Relaxed structures from a DFT study of an N vacancy near the interface of Si3N4 on Si(001)

They can include metastable forms and reference structures, such as a clean host or a free molecule. Learned potentials proposed many of the starting structures, and made any amorphous part.

A periodic cell (H18N71Si163, charge +3), relaxed in r2SCAN:
252
Lattice="11.5491 0 0 0 11.5491 0 0.5542 0.4135 28.1478" pbc="T T T"
N 11.299 5.152 0.011
Si 6.555 8.969 0.007
N 6.496 10.672 0.042
N 4.169 0.242 0.544
N 4.053 4.024 0.502
H 0.145 5.974 0.461
Si 9.729 0.455 0.807
Si 9.898 4.61 0.983
Si 9.711 8.49 0.955
Si 2.535 0.122 1.159
Si 2.426 3.89 1.201
Si 5.658 3.852 1.217
Si 2.829 7.884 1.337
Si 5.659 11.451 1.398
Si 5.221 7.887 1.539
Si 9.948 2.41 2.228
Si 9.763 6.441 2.392
Si 2.172 5.915 2.489
Si 5.9 5.868 2.517
Si 9.648 10.22 2.489
Si 2.193 2.019 2.551
Si 5.987 1.965 2.567
Si 2.162 9.8 2.557
Si 5.742 9.72 2.925
Si 8.021 2.201 3.727
Si 0.166 6.139 3.742
Si 0.19 2.208 3.774
Si 7.879 6.109 3.788
Si 0.106 9.951 3.769
Si 4.078 2.012 3.964
Si 4.022 5.889 3.955
Si 7.835 9.905 3.957
Si 3.848 9.835 4.195
Si 7.924 4.126 5.119
Si 0.175 4.166 5.115
Si 0.164 0.293 5.193
Si 7.895 0.325 5.232
Si 0.159 8.01 5.172
Si 4.034 3.981 5.286
Si 3.972 7.813 5.349
Si 7.859 7.947 5.258
Si 3.987 0.224 5.455
Si 9.824 4.105 6.519
Si 9.81 0.236 6.599
Si 2.061 4.078 6.56
Si 6.012 4.071 6.551
Si 2.023 7.911 6.622
Si 5.945 7.916 6.621
Si 9.805 7.924 6.572
Si 2.012 0.256 6.678
Si 5.996 0.253 6.659
Si 9.81 2.198 7.922
Si 5.958 5.976 7.949
Si 9.809 5.998 7.938
Si 2.038 2.199 7.983
Si 5.973 2.192 7.977
Si 2.057 5.981 7.954
Si 2.069 9.832 7.979
Si 5.97 9.834 7.976
Si 9.804 9.835 7.962
Si 4.008 2.188 9.288
Si 7.906 2.186 9.313
Si 11.687 2.187 9.345
Si 4.009 5.992 9.28
Si 7.883 5.984 9.304
Si 11.71 5.971 9.331
Si 4.02 9.811 9.304
Si 7.882 9.791 9.34
Si 11.714 9.786 9.352
Si 4.016 0.219 10.589
Si 7.889 0.223 10.607
Si 11.721 0.215 10.624
Si 3.997 4.099 10.668
Si 7.874 4.094 10.706
Si 11.719 4.094 10.732
Si 4.015 7.879 10.688
Si 7.867 7.859 10.725
Si 11.732 7.858 10.738
Si 5.945 0.242 11.921
Si 2.107 0.223 11.953
Si 5.912 4.104 12.033
Si 9.801 11.693 11.963
Si 2.114 4.1 12.084
Si 9.796 4.092 12.08
Si 2.124 7.845 12.113
Si 5.917 7.842 12.088
Si 9.797 7.801 12.094
Si 2.146 2.122 13.337
Si 5.879 2.142 13.303
Si 9.806 2.079 13.259
Si 9.801 9.776 13.338
Si 2.075 9.868 13.317
Si 5.978 9.877 13.261
Si 5.883 5.924 13.546
Si 2.144 5.943 13.588
Si 9.803 5.934 13.577
Si 7.848 2.028 14.527
Si 11.736 2.024 14.588
Si 4.05 10.014 14.569
Si 7.862 9.736 14.664
Si 11.715 9.769 14.706
Si 4.024 2.2 14.787
Si 7.812 5.847 14.908
Si 11.769 5.917 14.973
Si 4.031 5.918 15.104
Si 7.868 11.712 15.901
Si 4.13 8.2 15.956
Si 11.636 11.719 16.002
Si 4.022 0.276 16.105
Si 7.885 3.748 16.074
Si 11.723 3.789 16.09
Si 7.782 7.862 16.127
Si 11.841 7.964 16.228
Si 4.009 3.801 16.571
H 9.61 9.776 17.129
Si 9.691 0.663 17.288
Si 9.811 3.141 17.285
Si 9.747 8.288 17.301
Si 2.372 8.646 17.388
Si 6.04 11.688 17.383
Si 2 11.76 17.4
Si 5.912 8.511 17.459
Si 6.196 3.207 17.642
Si 1.819 3.282 17.724
N 6.08 10.119 18.16
N 2.107 10.211 18.24
N 6.309 1.532 18.437
N 1.626 1.612 18.465
N 2.781 7.404 18.542
N 5.664 7.357 18.73
H 6.411 6.675 18.828
N 9.829 3.955 18.885
N 1.351 4.481 18.936
H 11.597 7.152 18.889
H 6.762 10.078 18.928
N 6.681 4.302 18.954
N 4.041 5.063 19.43
Si 4.194 6.799 19.403
N 11.14 9.853 19.436
Si 9.936 11.12 19.408
Si 1.365 7.293 19.537
Si 9.832 8.674 19.61
Si 8.252 4.023 19.69
Si 11.356 4.205 19.769
Si 1.252 10.103 19.786
Si 0.798 1.337 20.05
N 8.76 10.036 20.124
N 10.685 0.841 20.224
Si 6.444 1.653 20.205
Si 5.393 4.268 20.186
Si 2.494 4.845 20.256
H 10.063 1.619 20.417
N 7.855 2.569 20.627
N 1.644 8.691 20.561
N 5.118 2.663 20.671
N 0.553 2.89 20.687
N 1.76 6.281 20.803
H 4.035 10.175 20.831
N 1.609 11.497 20.778
N 9.307 7.708 20.973
N 8.417 4.99 21.111
H 6.103 8.578 21.064
N 4.174 7.129 21.181
N 10.979 5.033 21.27
N 6.007 0.519 21.477
Si 2.589 7.661 21.527
H 6.552 5.731 21.622
Si 8.345 9.149 21.581
N 5.801 5.054 21.673
Si 9.618 6.102 21.68
N 6.622 9.165 21.716
N 3.112 4.335 21.814
N 4.013 10.332 21.841
Si 8.341 3.526 22.016
Si 4.894 1.752 22.117
Si 11.291 3.473 22.068
Si 4.306 5.661 22.214
Si 2.677 11.403 22.178
Si 5.716 10.529 22.255
N 3.184 1.512 22.364
N 9.84 2.727 22.392
H 11.636 8.71 22.499
H 10.925 11.534 22.66
Si 2.527 3.062 22.828
N 2.429 7.909 23.136
N 11.323 7.925 23.061
N 8.936 9.461 23.223
N 0.855 3.086 23.266
N 9.326 6.364 23.415
N 8.063 3.749 23.743
N 2.076 10.671 23.697
N 10.84 11.434 23.673
N 8.263 0.92 23.832
N 5.483 2.026 23.762
Si 9.82 8.029 23.82
Si 9.191 2.371 23.924
N 4.235 5.878 23.926
Si 1.091 7.338 23.96
N 6.065 10.811 23.97
Si 9.197 11.012 24.119
N 1.309 5.701 24.242
H 4.49 7.865 24.227
Si 2.688 9.131 24.281
Si 6.624 0.873 24.386
N 3.114 3.465 24.377
Si 8.47 5.268 24.497
Si 0.732 11.348 24.578
H 0.565 5.237 24.745
N 4.334 8.775 24.654
Si 2.84 5.129 24.771
Si 0.549 2.679 24.887
N 7.104 6.234 24.897
Si 4.543 2.792 25.015
Si 5.541 5.597 25.004
N 10.386 2.481 25.1
N 1.405 1.266 25.202
Si 5.571 9.748 25.242
N 1.42 8.374 25.33
N 10.094 8.348 25.55
N 5.302 4.095 25.797
N 8.827 10.808 25.815
N 9.254 4.844 26.021
N 6.636 1.027 26.132
N 11.859 10.667 26.056
Si 11.661 8.976 26.237
N 4.012 1.682 26.263
N 0.601 3.723 26.277
N 6.986 8.83 26.265
Si 8.827 9.203 26.335
Si 2.474 1.112 26.447
Si 10.398 3.621 26.359
Si 6.802 7.056 26.419
N 2.881 5.223 26.508
N 5.226 6.5 26.539
N 4.735 10.582 26.462
Si 5.174 0.59 27.007
Si 8.043 11.926 26.976
Si 4.512 5.039 27.067
H 4.201 9.977 27.075
Si 1.559 4.616 27.426
H 10.125 3.233 27.736
Si 8.622 5.082 27.655
N 7.841 6.59 27.657
Si 11.94 11.046 27.744
N 9.068 1.282 27.886
N 2.041 11.861 27.859
H 2.983 8.373 28.048
N 11.591 9.254 27.996
H 7.686 3.004 28.064
N 7.403 3.984 28.144
H 8.411 7.317 28.073
N 8.837 9.044 28.058

A periodic cell (H18N71Si163, charge +2, net moment 1 μB), relaxed in r2SCAN:
252
Lattice="11.5491 0 0 0 11.5491 0 0.5542 0.4135 28.1478" pbc="T T T"
H 7.159 2.622 0.005
N 6.845 3.597 0.026
N 11.367 5.236 0.008
H 7.734 6.924 0.013
N 6.428 10.748 0.032
Si 6.473 9.039 0.081
N 4.016 4.154 0.481
H 0.184 6.024 0.539
N 4.132 0.274 0.56
Si 9.749 0.454 0.741
Si 9.945 4.609 0.928
Si 9.608 8.478 1.053
Si 2.499 0.137 1.176
Si 5.626 3.923 1.21
Si 2.483 4.055 1.364
Si 2.794 7.96 1.378
Si 5.623 11.523 1.432
Si 5.166 7.927 1.579
Si 9.977 2.412 2.168
Si 9.727 6.403 2.385
Si 2.168 2.075 2.516
Si 5.874 5.909 2.536
Si 9.648 10.266 2.487
Si 5.951 2.033 2.567
Si 2.161 6.028 2.574
Si 2.151 9.862 2.611
Si 5.737 9.779 2.935
Si 8.019 2.229 3.687
Si 0.177 2.246 3.763
Si 7.857 6.114 3.802
Si 0.122 6.174 3.769
Si 0.089 9.984 3.795
Si 4.043 2.041 3.961
Si 4.022 5.949 4.003
Si 7.837 9.944 3.962
Si 3.855 9.865 4.227
Si 7.911 4.129 5.112
Si 0.158 4.186 5.113
Si 0.156 0.332 5.193
Si 7.881 0.366 5.222
Si 0.142 8.04 5.184
Si 7.859 7.973 5.246
Si 4.013 4.006 5.282
Si 3.977 7.861 5.386
Si 3.979 0.263 5.464
Si 5.994 4.081 6.545
Si 9.806 4.126 6.518
Si 9.797 0.269 6.597
Si 2.042 4.101 6.56
Si 2.014 7.931 6.629
Si 5.956 7.944 6.633
Si 9.793 7.949 6.582
Si 2.001 0.28 6.684
Si 5.99 0.286 6.663
Si 9.799 2.222 7.924
Si 5.957 5.992 7.939
Si 9.799 6.015 7.934
Si 2.025 2.221 7.985
Si 5.965 2.217 7.985
Si 2.045 5.998 7.953
Si 2.055 9.848 7.979
Si 5.969 9.86 7.979
Si 9.791 9.859 7.96
Si 3.994 2.204 9.293
Si 7.897 2.205 9.319
Si 4.002 6.004 9.272
Si 7.871 5.995 9.302
Si 11.701 5.983 9.328
Si 4.012 9.831 9.3
Si 7.874 9.817 9.345
Si 11.676 2.203 9.351
Si 11.705 9.807 9.351
Si 4.008 0.232 10.593
Si 7.883 0.241 10.613
Si 11.707 0.224 10.629
Si 3.991 4.116 10.671
Si 7.872 4.115 10.711
Si 11.709 4.111 10.735
Si 4.008 7.891 10.682
Si 7.857 7.869 10.718
Si 11.717 7.865 10.731
Si 5.939 0.252 11.922
Si 2.098 0.231 11.954
Si 5.905 4.113 12.032
Si 9.792 11.701 11.966
Si 2.106 4.11 12.086
Si 9.791 4.102 12.082
Si 9.784 7.812 12.084
Si 2.111 7.858 12.101
Si 5.91 7.856 12.083
Si 2.142 2.128 13.34
Si 9.809 2.085 13.254
Si 5.878 2.152 13.304
Si 9.783 9.773 13.34
Si 2.067 9.871 13.318
Si 5.969 9.887 13.266
Si 5.878 5.935 13.542
Si 9.793 5.946 13.574
Si 2.136 5.956 13.584
Si 7.856 2.03 14.507
Si 11.727 2.021 14.58
Si 4.041 10.012 14.561
Si 7.853 9.733 14.666
Si 11.697 9.771 14.693
Si 4.022 2.194 14.775
Si 7.806 5.856 14.902
Si 11.755 5.929 14.96
Si 4.025 5.932 15.093
Si 7.852 11.72 15.891
Si 4.122 8.209 15.97
Si 11.643 11.707 16
Si 4.012 0.27 16.101
Si 7.886 3.749 16.051
Si 11.718 3.794 16.069
Si 7.75 7.86 16.147
Si 11.828 7.965 16.225
Si 4.007 3.81 16.54
H 9.593 9.764 17.174
Si 9.681 0.658 17.261
Si 9.809 3.138 17.26
Si 9.73 8.269 17.293
Si 6.031 11.697 17.344
Si 2.345 8.643 17.374
Si 2 11.745 17.369
Si 5.897 8.536 17.477
Si 6.19 3.223 17.596
Si 1.824 3.296 17.674
N 6.087 10.146 18.168
N 2.123 10.201 18.253
N 6.29 1.549 18.408
N 1.64 1.623 18.425
N 2.752 7.431 18.574
N 5.647 7.436 18.818
H 6.861 10.114 18.843
N 9.831 3.965 18.868
N 6.69 4.32 18.919
N 1.357 4.489 18.913
H 6.376 6.728 18.881
H 11.566 7.175 18.905
N 4.039 5.12 19.422
Si 4.162 6.857 19.431
N 11.153 9.833 19.418
Si 9.944 11.098 19.36
Si 1.34 7.305 19.544
Si 9.86 8.649 19.601
Si 8.253 4.024 19.654
Si 11.357 4.212 19.738
Si 1.256 10.075 19.769
Si 0.787 1.342 19.953
Si 6.435 1.67 20.145
Si 5.408 4.311 20.135
N 8.789 10.011 20.128
N 10.694 0.816 20.187
Si 2.494 4.847 20.22
H 10.062 1.597 20.336
N 7.856 2.559 20.593
N 0.537 2.875 20.627
N 1.606 8.68 20.634
N 5.154 2.709 20.659
N 1.618 11.511 20.709
N 1.681 6.243 20.8
H 6.234 8.793 20.853
N 9.393 7.711 21.021
N 8.414 4.981 21.09
N 4.065 7.166 21.23
H 3.936 9.674 21.236
N 10.967 4.995 21.276
N 5.943 0.515 21.431
N 5.817 5.123 21.599
H 6.573 5.792 21.567
Si 2.441 7.557 21.619
Si 8.409 9.156 21.6
Si 9.611 6.076 21.676
N 6.665 9.194 21.689
N 3.142 4.328 21.761
Si 11.265 3.402 22.009
Si 8.338 3.509 21.984
Si 4.925 1.804 22.095
N 3.993 10.252 22.08
Si 2.612 11.539 22.095
Si 4.328 5.68 22.174
N 3.219 1.556 22.266
Si 5.828 10.567 22.274
N 9.819 2.681 22.37
H 11.644 8.652 22.603
Si 2.53 3.067 22.757
H 10.945 11.509 22.751
N 0.856 3.012 23.192
N 2.398 8.023 23.244
N 8.927 9.454 23.262
N 9.344 6.368 23.408
N 11.405 8.119 23.428
Si 3.226 9.443 23.545
N 2.113 10.793 23.602
N 8.059 3.754 23.709
H 0.799 5.03 23.7
N 8.265 0.91 23.836
N 5.482 2.034 23.757
N 1.552 5.677 23.84
N 10.852 11.388 23.76
Si 9.184 2.367 23.915
N 4.301 5.838 23.871
Si 9.787 8.027 23.914
N 6.105 10.833 23.978
Si 1.14 7.289 24.151
Si 9.199 11.004 24.17
N 3.099 3.39 24.33
Si 6.634 0.904 24.403
Si 8.45 5.277 24.479
N 4.471 8.827 24.524
Si 2.929 5.066 24.64
Si 0.765 11.233 24.628
Si 0.522 2.731 24.845
H 4.261 7.884 24.825
N 7.101 6.249 24.896
Si 4.523 2.766 25.031
Si 5.55 5.598 24.997
N 10.366 2.464 25.088
N 1.251 1.24 25.347
Si 5.651 9.77 25.276
N 9.902 8.291 25.646
N 5.213 4.12 25.806
N 12.005 4.122 25.908
N 0.888 7.247 25.87
N 8.829 10.835 25.869
N 9.161 4.843 26.013
N 0.588 10.232 25.99
N 6.62 1.065 26.131
N 3.982 1.649 26.258
Si 10.371 3.693 26.265
N 6.95 8.859 26.276
N 2.811 5.306 26.366
Si 6.778 7.08 26.417
Si 11.518 8.621 26.379
Si 8.743 9.239 26.419
Si 2.442 1.092 26.495
N 5.181 6.549 26.478
N 4.773 10.586 26.467
Si 1.121 5.581 26.614
Si 8.026 0.434 27.002
Si 5.18 0.583 27.047
Si 4.391 5.117 27.039
H 4.086 10.025 26.954
H 10.345 3.243 27.65
Si 8.602 5.108 27.661
N 7.802 6.607 27.659
Si 11.957 10.871 27.664
N 9.047 1.35 27.891
N 2.047 11.755 27.86
N 11.467 9.156 28.048
H 2.938 8.422 28.087
N 8.738 9.09 28.141

A periodic cell (H18N71Si163, charge +2, net moment 1 μB), relaxed in r2SCAN:
252
Lattice="11.5491 0 0 0 11.5491 0 0.5542 0.4135 28.1478" pbc="T T T"
Si 6.505 9.008 0.046
N 6.473 10.717 0.061
H 11.52 6.081 0.169
N 4.045 4.067 0.481
N 4.144 0.273 0.562
Si 9.733 0.478 0.787
Si 9.89 4.612 0.988
Si 9.641 8.52 1.028
Si 2.507 0.133 1.171
Si 2.411 3.921 1.177
Si 5.645 3.882 1.206
Si 2.787 7.908 1.332
Si 5.633 11.488 1.423
Si 5.172 7.909 1.551
Si 9.944 2.421 2.225
Si 9.739 6.445 2.399
Si 2.174 2.048 2.536
Si 2.14 5.932 2.473
Si 5.876 5.89 2.516
Si 9.618 10.271 2.515
Si 5.967 2.001 2.569
Si 2.136 9.817 2.568
Si 5.716 9.746 2.932
Si 8.006 2.221 3.723
Si 0.145 6.155 3.741
Si 0.179 2.232 3.775
Si 7.854 6.123 3.79
Si 0.083 9.97 3.78
Si 3.99 5.906 3.944
Si 4.053 2.035 3.959
Si 7.808 9.935 3.973
Si 3.823 9.85 4.204
Si 7.903 4.141 5.118
Si 0.157 4.185 5.114
Si 0.149 0.314 5.194
Si 7.868 0.352 5.24
Si 0.141 8.023 5.17
Si 4.012 4.001 5.279
Si 3.95 7.825 5.344
Si 7.84 7.964 5.255
Si 3.965 0.245 5.45
Si 5.988 4.084 6.546
Si 9.804 4.12 6.516
Si 9.791 0.254 6.598
Si 2.042 4.094 6.559
Si 2.006 7.922 6.621
Si 5.924 7.928 6.616
Si 9.787 7.937 6.57
Si 1.994 0.273 6.681
Si 5.969 0.275 6.663
Si 9.793 2.214 7.92
Si 5.94 5.99 7.943
Si 9.792 6.01 7.934
Si 2.02 2.215 7.983
Si 5.951 2.212 7.979
Si 2.039 5.994 7.953
Si 2.052 9.841 7.976
Si 5.949 9.846 7.97
Si 9.787 9.847 7.956
Si 3.987 2.202 9.292
Si 7.888 2.199 9.31
Si 11.669 2.198 9.346
Si 3.991 6.003 9.277
Si 7.863 5.994 9.298
Si 11.693 5.98 9.328
Si 4.002 9.824 9.303
Si 7.862 9.804 9.332
Si 11.698 9.798 9.348
Si 4 0.23 10.59
Si 7.873 0.234 10.6
Si 11.703 0.222 10.623
Si 3.981 4.112 10.671
Si 7.86 4.109 10.703
Si 11.702 4.106 10.732
Si 3.999 7.889 10.686
Si 7.849 7.867 10.717
Si 11.713 7.864 10.733
Si 5.933 0.251 11.917
Si 2.091 0.232 11.952
Si 5.898 4.112 12.031
Si 9.782 11.699 11.958
Si 2.096 4.108 12.086
Si 9.78 4.1 12.076
Si 9.777 7.81 12.085
Si 2.105 7.856 12.107
Si 5.903 7.854 12.084
Si 2.134 2.128 13.339
Si 9.794 2.084 13.251
Si 5.87 2.151 13.301
Si 9.777 9.778 13.335
Si 2.061 9.875 13.317
Si 5.965 9.887 13.261
Si 5.871 5.933 13.542
Si 9.785 5.943 13.572
Si 2.129 5.954 13.586
Si 7.843 2.035 14.517
Si 11.717 2.023 14.579
Si 4.038 10.02 14.561
Si 7.846 9.741 14.666
Si 11.692 9.776 14.693
Si 4.016 2.201 14.778
Si 7.799 5.855 14.905
Si 11.748 5.927 14.963
Si 4.019 5.929 15.096
Si 7.85 11.724 15.898
Si 4.122 8.21 15.957
Si 11.63 11.716 16
Si 4.011 0.277 16.103
Si 7.877 3.753 16.066
Si 11.707 3.793 16.072
Si 7.755 7.866 16.139
Si 11.82 7.972 16.219
Si 4.001 3.809 16.554
H 9.586 9.778 17.148
Si 9.678 0.668 17.275
Si 9.801 3.143 17.276
Si 9.727 8.287 17.296
Si 2.35 8.645 17.366
Si 6.028 11.701 17.364
Si 1.993 11.752 17.375
Si 5.895 8.529 17.469
Si 6.186 3.225 17.627
Si 1.811 3.289 17.683
N 6.082 10.139 18.164
N 2.116 10.203 18.236
N 6.289 1.549 18.429
N 1.629 1.621 18.434
N 2.755 7.409 18.535
N 5.641 7.406 18.779
N 9.823 3.956 18.882
N 6.681 4.316 18.946
N 1.344 4.474 18.91
H 6.381 6.712 18.863
H 11.566 7.154 18.856
H 6.83 10.104 18.869
N 4.032 5.09 19.417
Si 4.159 6.828 19.412
N 11.146 9.856 19.407
Si 9.941 11.121 19.384
Si 1.335 7.284 19.502
Si 9.849 8.672 19.606
Si 8.248 4.026 19.684
Si 11.351 4.205 19.759
Si 1.254 10.082 19.762
Si 0.798 1.352 19.991
N 8.784 10.033 20.135
N 10.701 0.834 20.207
Si 6.431 1.674 20.178
Si 5.395 4.308 20.172
Si 2.486 4.831 20.228
H 10.078 1.605 20.424
N 7.851 2.565 20.625
N 1.598 8.665 20.576
N 5.139 2.703 20.68
N 0.558 2.889 20.668
N 1.635 11.508 20.715
N 1.677 6.236 20.766
H 6.222 8.768 20.889
N 9.381 7.722 21.008
N 8.412 4.992 21.109
N 4.07 7.155 21.189
N 10.965 5.013 21.272
H 3.952 9.679 21.252
N 5.935 0.514 21.445
N 5.792 5.123 21.639
H 6.554 5.787 21.607
Si 2.443 7.555 21.564
Si 8.41 9.165 21.614
Si 9.619 6.094 21.69
N 6.668 9.196 21.702
N 3.122 4.348 21.785
Si 8.351 3.524 22.013
Si 4.907 1.797 22.119
Si 11.291 3.452 22.056
N 4.008 10.249 22.102
Si 2.612 11.527 22.128
Si 4.298 5.695 22.21
N 3.199 1.561 22.313
Si 5.83 10.567 22.29
N 9.841 2.706 22.383
H 11.643 8.565 22.459
H 10.926 11.522 22.703
Si 2.526 3.1 22.812
N 2.441 7.982 23.164
N 0.86 3.06 23.251
N 11.426 8.113 23.334
N 8.941 9.47 23.259
N 9.36 6.385 23.413
Si 3.23 9.396 23.546
N 2.091 10.723 23.593
N 8.085 3.767 23.738
N 10.849 11.434 23.716
N 5.486 2.033 23.765
N 8.276 0.933 23.852
Si 9.206 2.384 23.932
N 4.245 5.862 23.91
Si 9.852 8.05 23.902
N 1.423 5.732 24.03
N 6.121 10.838 23.989
Si 1.192 7.434 24.211
Si 9.211 11.018 24.163
H 0.607 5.228 24.344
Si 6.644 0.911 24.417
N 3.116 3.45 24.362
Si 8.5 5.29 24.5
N 4.486 8.818 24.541
Si 0.753 11.248 24.595
Si 2.842 5.126 24.734
Si 0.563 2.639 24.88
N 7.123 6.242 24.893
Si 4.54 2.8 25.028
Si 5.553 5.611 24.974
H 4.201 7.953 24.99
N 10.398 2.501 25.102
N 1.38 1.201 25.218
Si 5.66 9.775 25.282
N 9.989 8.321 25.629
N 5.31 4.113 25.785
N 1.283 7.864 25.795
N 8.823 10.836 25.859
N 9.269 4.86 26.024
N 11.94 10.5 26.049
N 6.628 1.058 26.151
N 0.648 3.713 26.235
N 3.998 1.684 26.267
Si 10.447 3.663 26.348
N 6.975 8.855 26.284
Si 6.806 7.072 26.407
Si 11.632 8.807 26.353
Si 8.798 9.23 26.394
Si 2.457 1.112 26.465
N 2.888 5.223 26.471
N 5.212 6.54 26.49
N 4.79 10.591 26.485
H 4.066 10.04 26.929
Si 8.036 0.415 27.009
Si 5.169 0.605 27.035
Si 4.506 5.069 27.042
Si 1.564 4.638 27.391
H 10.198 3.276 27.731
Si 8.617 5.093 27.657
N 7.822 6.598 27.656
Si 11.923 10.997 27.718
N 9.05 1.34 27.902
N 2.029 11.844 27.865
H 2.942 8.407 28.044
H 7.694 3.021 28.089
N 7.39 3.998 28.136
N 11.826 5.526 28.138
H 8.361 7.33 28.103
N 8.775 9.071 28.118
N 11.508 9.267 28.076
